Relaxed structures from a DFT study of the recoil ejection of NH4 from the surface of β-Si3N4(0001) with 6.0 NH2 and 6.0 NH per nm², then modified (added HCl: 2.7 per nm²)

They can include metastable forms, forms that only their symmetry keeps from distorting, and reference structures, such as a clean host or a free molecule. Many lattices were held, and may come from another functional. Learned potentials proposed many of the starting structures, and made any amorphous part.

A slab (4 Cl, 49 H, 69 N and 45 Si atoms), relaxed in r2SCAN with the first 60 atoms held:
167
Lattice="13.1581 0 0 -6.5791 11.3953 0 0 0 26.8" pbc="T T F"
H 10.907 0.976 2
H 6.859 1.361 2
H 1.971 1.461 2
H 4.328 4.775 2
H 0.28 5.159 2
H 8.55 5.26 2
H -2.251 8.573 2
H 6.859 8.958 2
H 1.971 9.058 2
H 4.546 1.866 2.36
H -0.657 2.727 2.36
H 9.269 3.005 2.359
H -2.033 5.664 2.36
H 5.922 6.525 2.36
H 2.689 6.803 2.359
H 4.546 9.463 2.36
H -0.657 10.323 2.36
H -3.89 10.602 2.359
N 8.772 0 3.197
Si 10.487 0.212 3.197
Si 7.731 1.379 3.197
Si 1.52 2.207 3.197
N -0.203 2.392 3.197
N 4.609 2.426 3.197
N 8.752 2.779 3.197
N 2.193 3.798 3.197
Si 3.908 4.011 3.197
Si 1.152 5.177 3.197
Si 8.099 6.006 3.197
N -1.97 6.225 3.197
N 6.376 6.191 3.197
N 2.173 6.577 3.197
N -4.386 7.597 3.197
Si -2.672 7.809 3.197
Si 7.731 8.975 3.197
Si 1.52 9.804 3.197
N -0.203 9.989 3.197
N 4.609 10.023 3.197
N -4.406 10.375 3.197
N 4.386 0 4.649
N 10.985 1.02 4.649
N 1.97 1.372 4.649
N 6.783 1.406 4.649
Si 5.059 1.591 4.649
Si -1.152 2.42 4.649
Si 9.251 3.586 4.649
N -2.193 3.799 4.649
N 4.406 4.818 4.649
N 0.203 5.205 4.649
N 8.549 5.171 4.649
Si -1.52 5.389 4.649
Si 5.427 6.218 4.649
Si 2.672 7.384 4.649
N 4.386 7.597 4.649
N -2.173 8.617 4.649
N 1.97 8.969 4.649
N 6.782 9.003 4.649
Si 5.059 9.188 4.649
Si -1.152 10.017 4.649
Si -3.908 11.183 4.649
N 8.777 0.004 6.113
Si 10.496 0.2 6.101
Si 7.739 1.385 6.1
Si 1.508 2.211 6.103
N -0.218 2.388 6.093
N 4.629 2.418 6.095
N 8.755 2.796 6.1
N 2.192 3.8 6.108
Si 3.91 3.999 6.101
Si 1.158 5.187 6.104
Si 8.087 6.008 6.092
N -1.966 6.21 6.106
N 6.363 6.189 6.102
N 2.173 6.596 6.093
N 8.769 7.596 6.13
Si -2.663 7.802 6.111
Si 7.74 8.988 6.093
Si 1.511 9.807 6.099
N -0.217 9.988 6.1
N 4.628 10.011 6.099
N -4.404 10.391 6.102
N 4.393 4.808 7.548
N 1.997 8.998 7.544
N 4.387 0.006 7.63
N 11.001 0.992 7.558
N 1.957 1.387 7.554
N 6.803 1.405 7.568
Si 5.076 1.591 7.56
Si -1.148 2.398 7.561
Si 9.261 3.593 7.556
N 0.218 5.213 7.558
N 8.549 5.177 7.555
Si -1.494 5.384 7.569
Si 5.397 6.198 7.551
Si 2.657 7.407 7.552
N 4.381 7.593 7.646
N -2.202 8.612 7.57
N 6.793 9.004 7.557
Si 5.065 9.174 7.556
Si -1.164 10.006 7.564
Si -3.905 11.221 7.554
N -2.185 3.79 7.655
N -0.152 2.378 8.943
N 4.606 2.485 8.922
N 6.415 6.198 8.929
N 2.14 6.556 8.936
N -0.152 9.994 8.928
N -4.425 10.351 8.941
Si 10.496 0.217 9.024
Si 7.756 1.341 9.005
Si 1.551 2.215 9.034
N 8.763 2.735 8.965
Si 3.895 4.025 9.023
Si 1.149 5.165 9.03
Si 8.098 6.047 8.962
N -2.004 6.257 8.951
Si 7.771 8.967 8.968
Si 1.524 9.799 9.017
N 4.589 10.024 8.976
N 2.195 3.806 9.105
Si -2.654 7.829 9.059
N 2.214 11.383 9.121
N -4.387 7.599 9.169
H 9.565 2.596 9.597
H -0.507 3.029 9.646
H 2.874 6.554 9.645
H 4.032 9.409 9.588
H 4.442 1.892 9.731
H -2.006 5.712 9.813
H 5.933 6.439 9.794
H -0.7 9.772 9.771
H -3.908 10.597 9.783
H 8.282 4.105 10.279
H 5.952 9.692 10.256
N 10.885 1.124 10.429
N 2.098 9.009 10.436
N 2.089 1.479 10.473
N 4.261 4.891 10.453
N 0.248 5.044 10.471
N 8.407 5.111 10.485
N -2.098 8.627 10.475
N 6.793 9.128 10.485
H 11.847 1.355 10.641
H 1.769 8.069 10.624
Cl 6.766 1.415 10.829
H 1.772 0.619 10.902
H 5.173 4.971 10.884
H -0.395 5.709 10.883
H 9.325 5.25 10.98
H 6.505 8.245 10.961
H -2.773 9.161 11.028
H -1.642 7.981 11.118
H 2.506 2.074 11.178
H 0.605 4.429 11.191
H 3.559 4.857 11.183
H 7.692 5.431 11.182
H 7.394 9.618 11.202
H 10.358 0.903 11.267
H 2.051 9.579 11.274
Cl -2.314 5.666 12.34
Cl 6.327 6.584 12.342
Cl -4.303 10.294 12.476
H -3.519 6.923 13.365
H -4.189 8.514 13.436
H 7.966 7.162 13.486
N -4.264 7.53 13.802
H -4.191 7.514 14.816

A slab (4 Cl, 49 H, 69 N and 45 Si atoms), relaxed in PBEsol with the first 60 atoms held:
167
Lattice="13.1581 0 0 -6.5791 11.3953 0 0 0 26.8" pbc="T T F"
H 10.907 0.976 2
H 6.859 1.361 2
H 1.971 1.461 2
H 4.328 4.775 2
H 0.28 5.159 2
H 8.55 5.26 2
H -2.251 8.573 2
H 6.859 8.958 2
H 1.971 9.058 2
H 4.546 1.866 2.36
H -0.657 2.727 2.36
H 9.269 3.005 2.359
H -2.033 5.664 2.36
H 5.922 6.525 2.36
H 2.689 6.803 2.359
H 4.546 9.463 2.36
H -0.657 10.323 2.36
H -3.89 10.602 2.359
N 8.772 0 3.197
Si 10.487 0.212 3.197
Si 7.731 1.379 3.197
Si 1.52 2.207 3.197
N -0.203 2.392 3.197
N 4.609 2.426 3.197
N 8.752 2.779 3.197
N 2.193 3.798 3.197
Si 3.908 4.011 3.197
Si 1.152 5.177 3.197
Si 8.099 6.006 3.197
N -1.97 6.225 3.197
N 6.376 6.191 3.197
N 2.173 6.577 3.197
N -4.386 7.597 3.197
Si -2.672 7.809 3.197
Si 7.731 8.975 3.197
Si 1.52 9.804 3.197
N -0.203 9.989 3.197
N 4.609 10.023 3.197
N -4.406 10.375 3.197
N 4.386 0 4.649
N 10.985 1.02 4.649
N 1.97 1.372 4.649
N 6.783 1.406 4.649
Si 5.059 1.591 4.649
Si -1.152 2.42 4.649
Si 9.251 3.586 4.649
N -2.193 3.799 4.649
N 4.406 4.818 4.649
N 0.203 5.205 4.649
N 8.549 5.171 4.649
Si -1.52 5.389 4.649
Si 5.427 6.218 4.649
Si 2.672 7.384 4.649
N 4.386 7.597 4.649
N -2.173 8.617 4.649
N 1.97 8.969 4.649
N 6.782 9.003 4.649
Si 5.059 9.188 4.649
Si -1.152 10.017 4.649
Si -3.908 11.183 4.649
N 8.778 0.001 6.124
Si 10.498 0.206 6.108
Si 7.734 1.38 6.108
Si 1.512 2.207 6.111
N -0.217 2.393 6.099
N 4.625 2.421 6.099
N 8.756 2.79 6.106
N 2.191 3.799 6.122
Si 3.91 4.005 6.108
Si 1.152 5.185 6.112
Si 8.093 6.003 6.102
N -1.971 6.213 6.111
N 6.366 6.193 6.107
N 2.176 6.59 6.099
N 8.768 7.597 6.144
Si -2.664 7.811 6.119
Si 7.73 8.985 6.104
Si 1.516 9.801 6.107
N -0.214 9.992 6.106
N 4.624 10.011 6.106
N -4.405 10.386 6.107
N 4.385 0.009 7.641
N 11.01 0.994 7.569
N 1.953 1.378 7.567
N 6.795 1.405 7.577
Si 5.065 1.599 7.572
Si -1.137 2.404 7.578
Si 9.259 3.579 7.571
N 4.4 4.811 7.56
N 0.209 5.22 7.569
N 8.547 5.166 7.567
Si -1.51 5.39 7.581
Si 5.41 6.204 7.565
Si 2.656 7.391 7.568
N -2.197 8.621 7.582
N 1.997 8.988 7.556
N 6.783 9.008 7.573
Si 5.051 9.18 7.575
Si -1.151 10.016 7.58
Si -3.906 11.206 7.567
N -2.186 3.79 7.671
N 4.381 7.591 7.664
Si 10.49 0.226 9.037
Si 7.737 1.34 9.027
N -0.151 2.397 8.979
N 4.603 2.484 8.95
N 8.767 2.732 9.001
Si 3.9 4.035 9.04
Si 1.137 5.161 9.043
Si 8.113 6.038 8.987
N 6.422 6.2 8.954
N -2.016 6.26 8.972
N 2.155 6.544 8.973
Si 7.755 8.96 8.994
Si 1.523 9.793 9.032
N -0.159 9.994 8.966
N 4.577 10.018 9.018
N -4.426 10.346 8.965
Si 1.559 2.203 9.054
N 2.196 3.804 9.139
Si -2.656 7.844 9.074
N 2.206 11.382 9.142
N -4.385 7.6 9.199
H 9.604 2.521 9.598
H -0.448 3.157 9.623
H 2.961 6.437 9.621
H 3.946 9.409 9.595
H 4.366 1.863 9.735
H -2.023 5.712 9.845
H 5.941 6.465 9.825
H -0.73 9.659 9.785
H -3.918 10.605 9.822
H 8.383 4.057 10.218
H 5.876 9.645 10.214
N 10.865 1.197 10.412
N 2.161 8.987 10.422
N 2.14 1.465 10.487
H 11.834 1.501 10.54
N 0.192 4.979 10.466
N 4.235 4.955 10.457
N 8.44 5.078 10.491
H 1.902 8.003 10.537
N -2.063 8.64 10.491
N 6.753 9.118 10.498
Cl 6.733 1.415 10.841
H 1.835 0.597 10.939
H 5.15 5.086 10.901
H -0.464 5.635 10.901
H 9.352 5.267 11.01
H 6.503 8.22 10.997
H -2.729 9.228 11.024
H 2.515 2.1 11.191
H 0.635 4.416 11.196
H 3.532 4.851 11.192
H 7.683 5.346 11.184
H -1.709 7.933 11.155
H 7.344 9.654 11.21
H 10.404 0.943 11.288
H 2.059 9.514 11.294
Cl -2.279 5.765 12.301
Cl 6.347 6.533 12.305
Cl -4.3 10.279 12.416
H -3.507 6.938 13.329
H 7.948 7.141 13.425
H -4.221 8.534 13.394
N -4.284 7.534 13.764
H -4.227 7.515 14.787

A slab (4 Cl, 49 H, 69 N and 45 Si atoms), relaxed in RPBE with the first 60 atoms held:
167
Lattice="13.1581 0 0 -6.5791 11.3953 0 0 0 26.8" pbc="T T F"
H 10.907 0.976 2
H 6.859 1.361 2
H 1.971 1.461 2
H 4.328 4.775 2
H 0.28 5.159 2
H 8.55 5.26 2
H -2.251 8.573 2
H 6.859 8.958 2
H 1.971 9.058 2
H 4.546 1.866 2.36
H -0.657 2.727 2.36
H 9.269 3.005 2.359
H -2.033 5.664 2.36
H 5.922 6.525 2.36
H 2.689 6.803 2.359
H 4.546 9.463 2.36
H -0.657 10.323 2.36
H -3.89 10.602 2.359
N 8.772 0 3.197
Si 10.487 0.212 3.197
Si 7.731 1.379 3.197
Si 1.52 2.207 3.197
N -0.203 2.392 3.197
N 4.609 2.426 3.197
N 8.752 2.779 3.197
N 2.193 3.798 3.197
Si 3.908 4.011 3.197
Si 1.152 5.177 3.197
Si 8.099 6.006 3.197
N -1.97 6.225 3.197
N 6.376 6.191 3.197
N 2.173 6.577 3.197
N -4.386 7.597 3.197
Si -2.672 7.809 3.197
Si 7.731 8.975 3.197
Si 1.52 9.804 3.197
N -0.203 9.989 3.197
N 4.609 10.023 3.197
N -4.406 10.375 3.197
N 4.386 0 4.649
N 10.985 1.02 4.649
N 1.97 1.372 4.649
N 6.783 1.406 4.649
Si 5.059 1.591 4.649
Si -1.152 2.42 4.649
Si 9.251 3.586 4.649
N -2.193 3.799 4.649
N 4.406 4.818 4.649
N 0.203 5.205 4.649
N 8.549 5.171 4.649
Si -1.52 5.389 4.649
Si 5.427 6.218 4.649
Si 2.672 7.384 4.649
N 4.386 7.597 4.649
N -2.173 8.617 4.649
N 1.97 8.969 4.649
N 6.782 9.003 4.649
Si 5.059 9.188 4.649
Si -1.152 10.017 4.649
Si -3.908 11.183 4.649
N 8.777 0.003 6.139
Si 10.501 0.206 6.13
Si 7.731 1.385 6.128
Si 1.512 2.205 6.131
N -0.223 2.383 6.116
N 4.639 2.421 6.119
N 8.748 2.804 6.124
N 2.192 3.8 6.135
Si 3.914 4.008 6.13
Si 1.148 5.187 6.133
Si 8.091 5.999 6.122
N -1.959 6.211 6.13
N 6.36 6.182 6.125
N 2.168 6.601 6.115
Si -2.657 7.81 6.141
Si 7.731 8.987 6.122
Si 1.515 9.799 6.127
N -0.221 9.977 6.123
N 4.638 10.011 6.124
N -4.409 10.396 6.124
N 8.771 7.596 6.161
N 11.004 0.983 7.613
N 1.947 1.388 7.609
N 6.809 1.412 7.621
Si 5.074 1.6 7.604
Si -1.141 2.395 7.606
Si 9.252 3.585 7.606
N 4.397 4.801 7.605
N 0.22 5.219 7.613
N 8.535 5.175 7.615
Si -1.5 5.389 7.613
Si 5.404 6.198 7.595
Si 2.65 7.399 7.595
N -2.193 8.602 7.63
N 1.988 8.999 7.598
N 6.799 9.011 7.615
Si 5.063 9.184 7.606
Si -1.154 10.007 7.61
Si -3.912 11.215 7.595
N 4.386 0.007 7.67
N -2.188 3.789 7.704
N 4.38 7.594 7.691
N -0.167 2.358 9.021
N 4.627 2.481 9.001
N -1.995 6.247 9.03
N 6.403 6.197 9.008
N 2.129 6.575 9.011
N -0.161 10.005 9.005
N -4.426 10.366 9.016
Si 10.51 0.222 9.111
Si 7.746 1.342 9.089
Si 1.547 2.204 9.12
N 8.755 2.752 9.05
Si 3.903 4.028 9.108
Si 1.139 5.17 9.114
Si 8.095 6.037 9.05
Si -2.645 7.83 9.144
Si 7.764 8.974 9.054
Si 1.525 9.788 9.101
N 4.614 10.019 9.062
N 2.193 3.805 9.182
N 2.218 11.381 9.206
N -4.385 7.599 9.263
H 9.56 2.621 9.683
H -0.539 2.998 9.731
H 2.863 6.588 9.726
H 4.058 9.399 9.674
H 4.471 1.878 9.81
H -0.722 9.77 9.843
H -1.992 5.678 9.879
H 5.894 6.423 9.865
H -3.912 10.651 9.852
H 8.237 4.119 10.473
H 5.98 9.705 10.453
N 10.883 1.118 10.555
N 2.076 1.489 10.596
N 4.257 4.882 10.57
N 0.265 5.056 10.595
N 8.381 5.132 10.637
N -2.081 8.621 10.59
N 2.095 9.012 10.557
N 6.827 9.134 10.639
H 11.847 1.31 10.813
H 1.736 8.086 10.781
Cl 6.779 1.411 10.961
H 5.158 4.919 11.042
H -0.368 5.716 11.038
H 1.724 0.662 11.074
H 9.299 5.261 11.149
H 6.543 8.247 11.123
H -1.613 7.968 11.225
H -2.765 9.138 11.157
H 2.524 2.102 11.272
H 0.617 4.402 11.29
H 3.523 4.856 11.276
H 7.659 5.486 11.324
H 10.323 0.88 11.373
H 2.034 9.618 11.377
H 7.45 9.619 11.357
Cl -2.337 5.574 12.6
Cl 6.295 6.585 12.575
Cl -4.343 10.32 12.756
H -3.515 6.886 13.655
H -4.181 8.501 13.722
H 7.959 7.146 13.76
N -4.263 7.508 14.084
H -4.202 7.492 15.106
